Relaxed point defects in FeMo20Si42 (P2)

Each is one defect in a periodic cell, named by the atoms that it adds and removes. Nearby atoms may have rearranged, and its site needn't be the most stable one. Unless it was free, the lattice is the bulk crystal's, which may come from another functional.

One interstitial H atom (Fe2HMo40Si84, net moment 4.2 μB), relaxed in r2SCAN with the lattice free:
127
Lattice="-9.1063 0.0002 0.0168 6.8491 -0.0044 -11.8261 -22.7654 -15.5628 0.0363" pbc="T T T"
Fe -20.506 -15.556 -11.76
Mo -18.189 -13.368 -11.778
Mo -13.63 -13.347 -11.785
Mo -6.807 -8.928 -11.803
Si -5.736 -2.188 -11.166
Si -1.119 -2.179 -11.174
H -3.495 -0.95 -11.216
Si -14.779 -11.163 -11.112
Si -10.226 -11.164 -11.123
Si -10.221 -6.678 -11.129
Si -5.67 -6.681 -11.139
Si -22.791 -15.539 -10.473
Si -20.472 -13.389 -10.478
Si -15.911 -13.404 -10.497
Si -13.627 -8.924 -10.464
Si -9.074 -8.924 -10.471
Si -6.827 -4.44 -10.476
Si -2.273 -4.434 -10.488
Si -18.426 -15.471 -10.408
Mo -3.449 -2.154 -9.886
Mo 1.111 -2.201 -9.864
Mo -17.055 -11.17 -9.814
Mo -12.502 -11.167 -9.82
Mo -12.503 -6.676 -9.823
Mo -7.949 -6.678 -9.831
Si -22.776 -13.351 -9.165
Si -18.212 -13.33 -9.153
Si -15.93 -8.921 -9.174
Si -11.378 -8.92 -9.184
Si -9.083 -4.438 -9.187
Si -4.529 -4.436 -9.2
Si -2.212 -0.002 -9.224
Si 2.261 -0.026 -9.201
Si -1.142 -2.206 -8.561
Si -19.346 -11.156 -8.513
Si -14.789 -11.16 -8.523
Si -10.228 -6.68 -8.527
Si -5.675 -6.68 -8.536
Si -5.705 -2.207 -8.547
Mo -15.923 -13.374 -7.855
Mo -13.643 -8.929 -7.852
Mo -9.09 -8.93 -7.86
Mo -6.814 -4.426 -7.868
Mo -2.268 -4.418 -7.881
Mo 0.006 -0.002 -7.883
Mo 4.555 -0.006 -7.896
Mo -20.478 -13.373 -7.846
Si -17.055 -11.16 -7.174
Si -12.502 -11.161 -7.184
Si -12.506 -6.682 -7.19
Si -7.952 -6.683 -7.198
Si -7.968 -2.207 -7.181
Si -3.415 -2.201 -7.186
Si -2.29 -0.004 -6.551
Si 2.269 -0.005 -6.552
Si -22.728 -13.364 -6.512
Si -18.177 -13.369 -6.518
Si -15.908 -8.924 -6.522
Si -11.356 -8.924 -6.53
Si -9.105 -4.441 -6.537
Si -4.553 -4.439 -6.545
Mo -19.337 -11.172 -5.872
Mo -14.785 -11.172 -5.882
Mo -14.783 -6.676 -5.882
Mo -10.232 -6.675 -5.894
Mo -5.678 -2.197 -5.895
Mo -1.125 -2.197 -5.908
Si -6.802 -4.441 -5.253
Si 0.036 -0.005 -5.25
Si -25.051 -13.366 -5.214
Si -20.498 -13.365 -5.22
Si -18.213 -8.924 -5.233
Si -13.659 -8.924 -5.242
Si -11.357 -4.439 -5.246
Si -4.518 -0.007 -5.236
Si -21.621 -11.161 -4.57
Si -17.068 -11.163 -4.578
Si -12.509 -6.682 -4.584
Si -7.955 -6.683 -4.594
Si -7.939 -2.207 -4.601
Si -3.391 -2.205 -4.608
Mo -22.749 -13.373 -3.891
Mo -18.199 -13.376 -3.896
Mo -15.925 -8.93 -3.912
Mo -11.371 -8.929 -3.92
Mo -9.092 -4.431 -3.925
Mo -4.537 -4.425 -3.929
Mo -6.808 -0.004 -3.908
Mo -2.255 -0.003 -3.921
Si -10.234 -6.682 -3.253
Si -10.208 -2.201 -3.266
Si -19.332 -11.162 -3.231
Si -14.779 -11.16 -3.239
Si -14.786 -6.68 -3.245
Si -5.658 -2.206 -3.245
Si -25.008 -13.352 -2.567
Si -20.451 -13.353 -2.574
Si -18.19 -8.922 -2.581
Si -13.637 -8.92 -2.588
Si -11.38 -4.436 -2.598
Si -6.823 -4.436 -2.603
Si -4.566 -0.017 -2.553
Si 0.003 -0.016 -2.579
Mo -21.618 -11.167 -1.933
Mo -17.063 -11.172 -1.939
Mo -17.064 -6.679 -1.942
Mo -12.512 -6.675 -1.948
Mo -7.921 -2.2 -1.938
Mo -3.354 -2.185 -1.937
Si -29.529 -15.534 -1.261
Si -24.951 -15.525 -1.292
Si -22.76 -13.38 -1.263
Si -20.495 -8.921 -1.292
Si -15.941 -8.922 -1.3
Si -9.071 -4.459 -1.317
Si -13.637 -4.431 -1.303
Si -27.318 -13.396 -1.241
Si -10.191 -2.248 -0.708
Si -23.895 -11.157 -0.629
Si -19.341 -11.156 -0.643
Si -14.792 -6.676 -0.643
Si -10.242 -6.679 -0.65
Si -5.658 -2.158 -0.638
Fe -31.737 -15.518 -0.016
Mo -18.209 -8.922 0.031
Mo -11.376 -4.416 0.019
Mo -6.825 -4.422 0.01
